Relaxed structures from a DFT study of Bi on Au's site at the top of the slip by 1/6[11-2] on (111) in Au (Fm-3m)

They can include metastable forms and reference structures, such as a clean host or a free molecule. Learned potentials proposed many of the starting structures, and made any amorphous part.

A guest at one site (Au107Bi), relaxed in r2SCAN with the slip held:
108
Lattice="8.7494 -5.0515 0 0 10.1029 0 0.802 0.4631 21.5242" pbc="T T T"
Au 5.841 -1.689 1.124
Au 8.75 -1.681 1.122
Au 1.457 0.841 1.116
Au 4.376 0.84 1.117
Au 7.291 0.841 1.135
Au 2.916 3.37 1.117
Au 5.826 3.363 1.124
Au 8.748 3.367 1.122
Au 1.458 5.902 1.124
Au 4.374 5.894 1.135
Au 7.29 5.893 1.122
Au 2.919 8.418 1.122
Au 8.747 -3.369 3.486
Au 4.395 -0.854 3.479
Au 7.303 -0.846 3.509
Au 2.916 1.683 3.477
Au 5.825 1.675 3.502
Au 8.749 1.692 3.509
Au 1.458 4.233 3.479
Au 4.364 4.207 3.502
Au 7.273 4.199 3.482
Au 2.919 6.748 3.509
Au 5.84 6.731 3.509
Au 1.456 9.26 3.486
Au 2.948 -0.015 5.833
Au 1.46 2.561 5.833
Au 8.72 5.035 5.843
Au 7.319 -2.54 5.902
Au 5.854 -0.025 5.875
Au 8.759 0.02 5.884
Au 4.351 2.512 5.88
Au 7.263 2.512 5.87
Au 5.807 5.034 5.87
Au 2.906 5.082 5.875
Au 1.46 7.609 5.902
Au 4.397 7.576 5.884
Au 5.857 -1.69 8.292
Au 8.739 -1.622 8.311
Au 4.457 0.836 8.271
Au 7.3 0.831 8.288
Au 8.68 3.304 8.282
Au 2.952 3.442 8.271
Au 5.813 3.356 8.277
Au 1.465 5.917 8.292
Au 4.37 5.906 8.288
Au 7.201 5.866 8.282
Au 2.965 8.379 8.311
Bi 1.447 0.835 8.357
Au 3.71 2.142 10.748
Au 6.628 2.153 10.743
Au 5.178 4.663 10.743
Au 6.643 -2.904 10.757
Au 5.174 -0.381 10.757
Au 8.078 -0.352 10.777
Au 2.257 4.672 10.757
Au 8.099 4.676 10.771
Au 0.807 7.205 10.757
Au 3.734 7.172 10.777
Au 2.292 -0.432 10.879
Au 0.772 2.201 10.879
Au 5.172 -2.056 13.149
Au 6.632 0.477 13.149
Au 5.184 2.993 13.136
Au 8.094 2.984 13.146
Au 0.806 5.507 13.149
Au 3.729 5.505 13.149
Au 6.631 5.518 13.146
Au 8.064 -2.045 13.197
Au 0.792 0.457 13.187
Au 3.73 0.474 13.181
Au 2.275 2.993 13.181
Au 2.261 8.006 13.197
Au 8.087 -3.747 15.539
Au 3.72 -1.221 15.539
Au 6.623 -1.211 15.54
Au 2.259 1.305 15.542
Au 5.182 1.313 15.534
Au 8.095 1.304 15.525
Au 0.802 3.832 15.539
Au 3.728 3.831 15.534
Au 6.636 3.831 15.521
Au 2.263 6.341 15.54
Au 5.177 6.359 15.525
Au 0.798 8.877 15.539
Au 6.632 -2.904 17.906
Au 2.259 -0.382 17.907
Au 5.177 -0.376 17.91
Au 8.092 -0.375 17.904
Au 0.798 2.147 17.907
Au 3.719 2.147 17.904
Au 6.639 2.148 17.902
Au 2.263 4.672 17.91
Au 5.18 4.676 17.902
Au 8.09 4.671 17.904
Au 0.801 7.196 17.906
Au 3.722 7.195 17.904
Au 5.177 -2.065 20.279
Au 8.094 -2.062 20.276
Au 0.799 0.461 20.274
Au 3.719 0.463 20.274
Au 6.64 0.464 20.28
Au 2.261 2.989 20.274
Au 5.177 2.989 20.271
Au 8.091 2.986 20.28
Au 0.8 5.516 20.279
Au 3.721 5.519 20.28
Au 6.631 5.514 20.28
Au 2.261 8.04 20.276

A guest at one site (Au107Bi), relaxed in r2SCAN with the slip held:
108
Lattice="8.7494 -5.0515 0 0 10.1029 0 0.802 0.4631 21.5242" pbc="T T T"
Au 5.836 -1.674 1.126
Au 8.756 -1.691 1.124
Au 1.435 0.829 1.091
Au 4.375 0.839 1.094
Au 7.315 0.829 1.093
Au 2.914 3.369 1.094
Au 5.834 3.368 1.091
Au 8.743 3.36 1.125
Au 1.468 5.891 1.126
Au 4.375 5.921 1.093
Au 7.281 5.891 1.125
Au 2.914 8.429 1.124
Au 2.879 1.662 3.437
Au 5.87 1.663 3.433
Au 4.375 4.253 3.433
Au 8.73 -3.384 3.496
Au 4.374 -0.818 3.512
Au 7.315 -0.849 3.497
Au 8.768 1.667 3.5
Au 1.479 4.197 3.512
Au 7.27 4.197 3.508
Au 2.922 6.759 3.497
Au 5.828 6.76 3.5
Au 1.435 9.253 3.496
Au 7.29 -2.524 5.901
Au 2.882 -0.059 5.902
Au 5.867 -0.057 5.904
Au 8.75 0 5.904
Au 1.39 2.525 5.902
Bi 4.377 2.527 5.921
Au 7.359 2.524 5.904
Au 2.884 5.11 5.904
Au 5.866 5.111 5.904
Au 8.747 5.05 5.897
Au 1.459 7.575 5.901
Au 4.375 7.577 5.904
Au 5.824 -1.702 8.32
Au 8.725 -1.664 8.31
Au 1.473 0.85 8.296
Au 7.269 0.857 8.308
Au 8.779 3.382 8.309
Au 1.438 5.894 8.32
Au 4.377 5.866 8.308
Au 7.319 5.912 8.309
Au 2.921 8.388 8.31
Au 4.365 0.795 8.392
Au 2.871 3.382 8.392
Au 5.886 3.399 8.386
Au 6.644 -2.911 10.766
Au 2.265 -0.377 10.752
Au 5.188 -0.405 10.805
Au 8.093 -0.375 10.763
Au 0.806 2.15 10.752
Au 3.721 2.148 10.803
Au 6.636 2.131 10.798
Au 2.243 4.696 10.805
Au 5.164 4.681 10.798
Au 8.09 4.671 10.757
Au 0.801 7.209 10.766
Au 3.722 7.196 10.763
Au 8.096 -2.064 13.143
Au 0.802 0.463 13.135
Au 2.261 8.043 13.143
Au 5.18 -2.075 13.159
Au 3.715 0.458 13.157
Au 6.638 0.459 13.165
Au 2.254 2.988 13.157
Au 5.177 2.989 13.166
Au 8.097 2.995 13.154
Au 0.793 5.524 13.159
Au 3.717 5.519 13.165
Au 6.642 5.514 13.154
Au 8.096 -3.745 15.519
Au 3.717 -1.224 15.523
Au 6.639 -1.226 15.525
Au 2.257 1.303 15.521
Au 5.176 1.302 15.528
Au 8.094 1.307 15.529
Au 0.799 3.831 15.523
Au 3.716 3.832 15.528
Au 6.636 3.831 15.524
Au 2.258 6.362 15.525
Au 5.179 6.356 15.529
Au 0.805 8.884 15.519
Au 6.638 -2.901 17.897
Au 2.257 -0.382 17.895
Au 5.177 -0.379 17.893
Au 8.096 -0.382 17.897
Au 0.798 2.146 17.895
Au 3.714 2.144 17.891
Au 6.636 2.146 17.893
Au 2.26 4.673 17.893
Au 5.177 4.674 17.893
Au 8.093 4.672 17.89
Au 0.807 7.199 17.897
Au 3.718 7.202 17.897
Au 5.177 -2.052 20.265
Au 8.092 -2.064 20.276
Au 0.793 0.458 20.264
Au 3.716 0.461 20.261
Au 6.638 0.461 20.261
Au 2.257 2.987 20.261
Au 5.177 2.989 20.255
Au 8.097 2.988 20.26
Au 0.811 5.509 20.265
Au 3.719 5.518 20.261
Au 6.636 5.518 20.26
Au 2.259 8.04 20.276

A guest at one site (Au107Bi), relaxed in r2SCAN with the slip held:
108
Lattice="8.7494 -5.0515 0 0 10.1029 0 0.802 0.4631 21.5242" pbc="T T T"
Au 1.418 0.819 1.048
Au 4.414 0.819 1.049
Au 2.917 3.413 1.049
Au 5.857 -1.691 1.116
Au 8.77 -1.696 1.129
Au 7.31 0.825 1.118
Au 5.812 3.356 1.127
Au 8.726 3.359 1.116
Au 1.464 5.918 1.116
Au 4.37 5.919 1.118
Au 7.272 5.877 1.116
Au 2.916 8.443 1.129
Au 8.682 -3.369 3.519
Au 4.409 -0.9 3.521
Au 7.291 -0.842 3.521
Bi 2.916 1.684 3.524
Au 5.901 1.685 3.521
Au 8.749 1.684 3.521
Au 7.291 4.209 3.52
Au 1.425 4.268 3.521
Au 4.409 4.268 3.521
Au 2.917 6.735 3.521
Au 5.833 6.735 3.521
Au 1.423 9.203 3.519
Au 7.271 -2.509 5.923
Au 5.813 0.012 5.914
Au 8.725 0.008 5.926
Au 7.311 2.542 5.926
Au 2.917 5.028 5.914
Au 5.857 5.06 5.926
Au 8.77 5.063 5.914
Au 1.463 7.551 5.923
Au 4.37 7.552 5.926
Au 2.917 -0.047 5.993
Au 1.417 2.549 5.993
Au 4.415 2.549 5.993
Au 5.82 -1.681 8.308
Au 8.723 -1.672 8.341
Au 1.457 0.841 8.339
Au 4.378 0.842 8.34
Au 7.284 0.848 8.311
Au 2.918 3.37 8.34
Au 5.862 3.384 8.341
Au 8.762 3.369 8.304
Au 1.454 5.881 8.308
Au 4.377 5.884 8.311
Au 7.298 5.903 8.304
Au 2.914 8.39 8.341
Au 6.637 -2.904 10.754
Au 2.261 -0.381 10.77
Au 5.178 -0.385 10.769
Au 8.087 -0.369 10.77
Au 0.801 2.149 10.77
Au 3.719 2.147 10.774
Au 6.637 2.144 10.769
Au 2.256 4.676 10.769
Au 5.175 4.676 10.769
Au 8.092 4.672 10.752
Au 0.804 7.2 10.754
Au 3.724 7.188 10.77
Au 5.181 -2.067 13.143
Au 8.091 -2.062 13.142
Au 0.799 0.462 13.141
Au 3.719 0.46 13.146
Au 6.636 0.464 13.148
Au 2.258 2.991 13.146
Au 5.177 2.989 13.144
Au 8.096 2.99 13.14
Au 0.8 5.52 13.143
Au 3.719 5.515 13.148
Au 6.637 5.517 13.14
Au 2.259 8.038 13.142
Au 8.089 -3.747 15.514
Au 3.719 -1.221 15.511
Au 6.638 -1.224 15.516
Au 2.257 1.303 15.509
Au 5.178 1.304 15.511
Au 8.097 1.305 15.516
Au 0.802 3.831 15.511
Au 3.718 3.832 15.511
Au 6.634 3.83 15.508
Au 2.259 6.36 15.516
Au 5.179 6.36 15.516
Au 0.799 8.879 15.514
Au 6.635 -2.905 17.894
Au 2.257 -0.381 17.878
Au 5.18 -0.381 17.879
Au 8.103 -0.384 17.883
Au 0.799 2.145 17.878
Au 3.718 2.147 17.873
Au 6.639 2.146 17.879
Au 2.26 4.676 17.879
Au 5.178 4.677 17.879
Au 8.083 4.667 17.881
Au 0.801 7.198 17.894
Au 3.718 7.209 17.883
Au 0.778 0.449 20.233
Au 6.659 0.449 20.235
Au 3.719 0.46 20.235
Au 2.258 2.991 20.235
Au 5.179 2.99 20.234
Au 3.719 5.543 20.235
Au 5.18 -2.053 20.268
Au 8.1 -2.07 20.267
Au 8.086 2.981 20.269
Au 0.812 5.513 20.268
Au 6.625 5.512 20.269
Au 2.257 8.05 20.267

A guest at one site (Au107Bi), relaxed in r2SCAN with the slip held:
108
Lattice="8.7494 -5.0515 0 0 10.1029 0 0.802 0.4631 21.5242" pbc="T T T"
Au 5.833 -1.684 1.14
Au 8.716 -1.626 1.139
Bi 1.459 0.842 1.14
Au 4.443 0.842 1.14
Au 7.291 0.842 1.14
Au 8.715 3.31 1.138
Au 2.951 3.426 1.14
Au 5.833 3.368 1.14
Au 1.458 5.893 1.14
Au 4.375 5.894 1.14
Au 7.224 5.892 1.138
Au 2.95 8.361 1.139
Au 4.355 -0.83 3.532
Au 7.268 -0.835 3.544
Au 5.852 1.7 3.544
Au 8.754 1.659 3.541
Au 1.458 4.186 3.532
Au 4.398 4.218 3.544
Au 7.311 4.221 3.533
Au 2.911 6.711 3.544
Au 5.814 6.752 3.541
Au 8.71 -3.345 3.611
Au 2.957 1.707 3.611
Au 1.458 9.215 3.611
Au 7.267 -2.512 5.949
Au 2.919 -0.002 5.949
Au 5.826 0.008 5.918
Au 8.746 -0.009 5.916
Au 1.458 2.529 5.949
Au 7.301 2.528 5.917
Au 2.92 5.042 5.918
Au 5.839 5.059 5.917
Au 8.747 5.05 5.95
Au 1.458 7.549 5.949
Au 4.365 7.578 5.916
Au 4.399 2.54 5.952
Au 5.824 -1.679 8.309
Au 8.746 -1.682 8.314
Au 1.458 0.842 8.319
Au 4.377 0.842 8.314
Au 7.293 0.842 8.301
Au 2.918 3.37 8.314
Au 5.843 3.374 8.312
Au 8.749 3.364 8.312
Au 1.458 5.883 8.309
Au 4.376 5.894 8.301
Au 7.288 5.895 8.312
Au 2.916 8.415 8.314
Au 6.632 -2.903 10.751
Au 2.261 -0.381 10.756
Au 5.176 -0.379 10.756
Au 8.09 -0.374 10.752
Au 0.801 2.149 10.756
Au 3.72 2.148 10.752
Au 6.638 2.145 10.751
Au 2.26 4.672 10.756
Au 5.176 4.676 10.751
Au 8.092 4.672 10.753
Au 0.802 7.195 10.751
Au 3.721 7.193 10.752
Au 5.179 -2.065 13.133
Au 8.094 -2.063 13.13
Au 0.799 0.461 13.128
Au 3.72 0.463 13.13
Au 6.639 0.463 13.134
Au 2.261 2.99 13.13
Au 5.176 2.988 13.128
Au 8.091 2.985 13.132
Au 0.801 5.518 13.133
Au 3.72 5.518 13.134
Au 6.631 5.514 13.132
Au 2.26 8.041 13.13
Au 8.09 -3.748 15.497
Au 3.722 -1.223 15.498
Au 6.644 -1.226 15.502
Au 2.26 1.305 15.492
Au 5.181 1.304 15.498
Au 8.092 1.305 15.512
Au 0.802 3.835 15.498
Au 3.72 3.835 15.498
Au 6.625 3.825 15.5
Au 2.26 6.367 15.502
Au 5.176 6.356 15.512
Au 0.799 8.88 15.497
Au 6.642 -2.912 17.885
Au 2.26 -0.382 17.854
Au 5.201 -0.393 17.853
Au 8.103 -0.38 17.887
Au 0.799 2.149 17.854
Au 3.72 2.148 17.853
Au 6.628 2.139 17.887
Au 2.261 4.701 17.853
Au 5.167 4.671 17.887
Au 8.069 4.659 17.851
Au 0.799 7.208 17.885
Au 3.722 7.208 17.887
Au 0.762 0.44 20.192
Au 3.758 0.44 20.192
Au 2.261 3.035 20.192
Au 5.2 -2.07 20.259
Au 8.113 -2.075 20.272
Au 6.654 0.446 20.262
Au 5.157 2.977 20.27
Au 8.069 2.98 20.259
Au 0.808 5.538 20.259
Au 3.714 5.539 20.262
Au 6.616 5.498 20.259
Au 2.26 8.063 20.272

A guest at one site (Au107Bi), relaxed in r2SCAN with the slip held:
108
Lattice="8.7494 -5.0515 0 0 10.1029 0 0.802 0.4631 21.5242" pbc="T T T"
Au 8.75 -1.707 1.15
Au 2.897 8.431 1.15
Au 5.809 -1.677 1.162
Au 7.296 0.817 1.16
Au 1.498 0.865 1.23
Au 4.394 0.858 1.163
Au 8.749 3.322 1.23
Au 2.94 3.376 1.163
Au 5.853 3.379 1.152
Au 1.453 5.869 1.162
Au 4.356 5.91 1.16
Au 7.251 5.916 1.23
Au 7.288 -0.851 3.534
Au 4.368 -0.835 3.537
Au 5.843 1.686 3.535
Au 1.461 4.2 3.537
Au 4.381 4.217 3.535
Au 2.907 6.737 3.534
Au 8.749 -3.364 3.568
Au 2.941 1.698 3.57
Au 8.749 1.656 3.568
Au 7.289 4.208 3.569
Au 5.809 6.749 3.568
Au 1.461 9.259 3.568
Au 7.287 -2.524 5.923
Au 2.92 0.002 5.924
Au 5.834 0.001 5.91
Au 8.749 -0.011 5.92
Au 1.462 2.528 5.924
Au 4.385 2.532 5.921
Au 7.29 2.522 5.924
Au 2.917 5.052 5.91
Au 5.829 5.053 5.924
Au 8.749 5.051 5.929
Au 1.458 7.573 5.923
Au 4.365 7.583 5.92
Au 5.831 -1.682 8.297
Au 8.748 -1.684 8.299
Au 1.461 0.844 8.299
Au 4.38 0.842 8.298
Au 7.289 0.838 8.296
Au 2.919 3.372 8.298
Au 5.835 3.369 8.302
Au 8.749 3.366 8.301
Au 1.458 5.891 8.297
Au 4.37 5.893 8.296
Au 7.29 5.894 8.301
Au 2.916 8.418 8.299
Au 6.635 -2.903 10.741
Au 2.261 -0.379 10.739
Au 5.182 -0.379 10.744
Au 8.093 -0.376 10.743
Au 0.802 2.148 10.739
Au 3.716 2.146 10.738
Au 6.632 2.142 10.742
Au 2.263 4.677 10.744
Au 5.172 4.673 10.742
Au 8.09 4.671 10.741
Au 0.803 7.198 10.741
Au 3.721 7.197 10.743
Au 5.186 -2.068 13.12
Au 8.094 -2.059 13.117
Au 0.802 0.463 13.111
Au 3.723 0.462 13.116
Au 6.634 0.463 13.13
Au 2.261 2.993 13.116
Au 5.167 2.983 13.119
Au 8.09 2.987 13.116
Au 0.802 5.525 13.12
Au 3.718 5.514 13.13
Au 6.631 5.513 13.116
Au 2.264 8.038 13.117
Au 8.09 -3.745 15.472
Au 3.743 -1.235 15.472
Au 6.645 -1.223 15.506
Au 2.262 1.306 15.471
Au 5.17 1.297 15.505
Au 8.09 1.315 15.503
Au 3.708 3.829 15.505
Au 6.611 3.817 15.47
Au 0.802 3.859 15.472
Au 5.183 6.349 15.503
Au 2.264 6.366 15.506
Au 0.802 8.879 15.472
Au 2.3 -0.402 17.81
Au 0.802 2.193 17.81
Au 8.053 4.649 17.81
Au 6.655 -2.916 17.89
Au 5.196 -0.395 17.88
Au 8.099 -0.355 17.878
Au 3.698 2.135 17.888
Au 6.611 2.138 17.877
Au 2.256 4.697 17.88
Au 5.157 4.657 17.877
Au 0.802 7.221 17.89
Au 3.742 7.191 17.878
Au 5.177 -2.063 20.282
Au 8.06 -2.005 20.282
Bi 0.802 0.463 20.282
Au 3.787 0.464 20.283
Au 6.635 0.463 20.282
Au 8.058 2.93 20.281
Au 2.295 3.047 20.283
Au 5.177 2.989 20.282
Au 0.802 5.515 20.282
Au 3.718 5.515 20.282
Au 6.567 5.513 20.281
Au 2.294 7.983 20.282
